Relaxed structures: C2/m Zn2V2O7(110) on P-1 HfZrO4(110) [baddeleyite (110)]

3 cells of Zn2V2O7(110) on 2 of HfZrO4(110), with [1-10] along [001]; the film is strained by +0.8% and −3.1% in the plane and +1.0% along its normal. The learned potential PET-MAD placed the film on the substrate, for up to three pairs of terminations. DFT then relaxed up to 6 Å on each side of the interface, with the rest of the substrate held and the rest of the film rigid, and the same atoms of each slab alone.

The strained slab of C2/m Zn2V2O7(110) alone (84 O, 24 V and 24 Zn atoms), relaxed in r2SCAN+rVV10:
132
Lattice="5.2946 0 0 1.6415 14.4732 0 0 0 33.6" pbc="T T F"
O 4.584 1.309 7.027
O 5.133 6.135 7.025
O 5.681 10.959 7.026
O 2.498 3.464 7.183
O 3.045 8.289 7.182
O 3.592 13.112 7.183
Zn 0.98 4.629 7.692
Zn 1.527 9.453 7.693
Zn 2.074 14.277 7.693
V 3.745 2.517 7.881
V 4.292 7.342 7.88
V 4.839 12.166 7.881
O 4.898 3.507 8.672
O 5.444 8.331 8.672
O 5.99 13.155 8.674
O 2.988 1.674 9.211
O 3.534 6.497 9.208
O 4.081 11.319 9.208
O 0.735 0.337 9.578
O 1.281 5.162 9.578
O 1.828 9.986 9.578
V 1.961 1.088 10.477
V 2.508 5.912 10.476
V 3.055 10.736 10.477
Zn 5.263 3.92 10.709
Zn 5.81 8.745 10.71
Zn 6.357 13.569 10.71
O 3.038 0.035 11.274
O 1.42 2.538 11.281
O 3.586 4.859 11.272
O 1.969 7.362 11.28
O 4.133 9.684 11.273
O 2.516 12.186 11.28
O 0.606 0.198 12.138
O 1.154 5.022 12.138
O 1.701 9.847 12.138
O 4.236 2.594 12.163
O 4.784 7.418 12.162
O 5.331 12.243 12.162
Zn 2.541 3.6 12.673
Zn 3.088 8.425 12.673
Zn 3.635 13.249 12.673
V 5.321 1.59 12.997
V 5.868 6.414 12.997
V 6.415 11.239 12.997
O 1.132 2.42 13.963
O 1.679 7.244 13.963
O 2.226 12.069 13.963
O 4.36 0.856 14.261
O 4.907 5.681 14.261
O 5.454 10.505 14.261
O 2.841 4.118 14.564
O 3.389 8.942 14.564
O 3.936 13.767 14.564
V 3.408 0.123 15.524
V 3.955 4.947 15.524
V 4.502 9.772 15.524
Zn 1.438 2.94 15.853
Zn 1.985 7.765 15.853
Zn 2.532 12.589 15.853
O 5.065 3.956 16.337
O 5.612 8.78 16.337
O 6.159 13.604 16.337
O 2.825 1.517 16.413
O 3.372 6.342 16.413
O 3.92 11.166 16.413
O 2.589 4.03 17.198
O 3.136 8.854 17.198
O 3.683 13.678 17.198
O 0.351 1.595 17.271
O 0.898 6.42 17.271
O 1.445 11.244 17.271
Zn 3.983 2.62 17.753
Zn 4.531 7.444 17.753
Zn 5.078 12.269 17.753
V 1.468 0.609 18.077
V 2.015 5.434 18.077
V 2.563 10.258 18.077
O 2.574 1.44 19.044
O 3.121 6.264 19.044
O 3.668 11.088 19.044
O 1.055 4.7 19.341
O 1.602 9.524 19.341
O 2.149 14.349 19.341
O 4.284 3.137 19.645
O 4.831 7.962 19.645
O 5.378 12.786 19.645
V 5.397 3.967 20.604
V 5.945 8.791 20.604
V 6.492 13.616 20.604
Zn 2.881 1.96 20.933
Zn 3.428 6.784 20.933
Zn 3.975 11.609 20.933
O 1.213 2.975 21.417
O 1.76 7.8 21.417
O 2.307 12.624 21.417
O 4.284 0.542 21.46
O 4.832 5.367 21.46
O 5.379 10.191 21.46
O 1.853 0.711 22.345
O 4.032 3.03 22.316
O 2.4 5.535 22.345
O 4.579 7.854 22.316
O 2.947 10.359 22.345
O 5.126 12.678 22.316
Zn 5.466 1.646 22.897
Zn 6.013 6.47 22.897
Zn 6.56 11.295 22.897
V 3.48 4.476 23.13
V 4.027 9.301 23.13
V 4.575 14.125 23.13
O 4.157 0.41 24.021
O 4.704 5.234 24.021
O 5.251 10.058 24.021
O 2.464 3.879 24.393
O 3.011 8.703 24.393
O 3.559 13.528 24.393
O 0.537 2.054 24.946
O 1.084 6.878 24.946
O 1.631 11.702 24.946
V 1.697 3.042 25.727
V 2.244 7.867 25.727
V 2.791 12.691 25.727
Zn 4.457 0.934 25.915
Zn 5.004 5.758 25.915
Zn 5.552 10.583 25.915
O 2.934 2.087 26.43
O 3.481 6.912 26.43
O 4.028 11.736 26.43
O 0.85 4.25 26.573
O 1.397 9.074 26.573
O 1.944 13.899 26.573
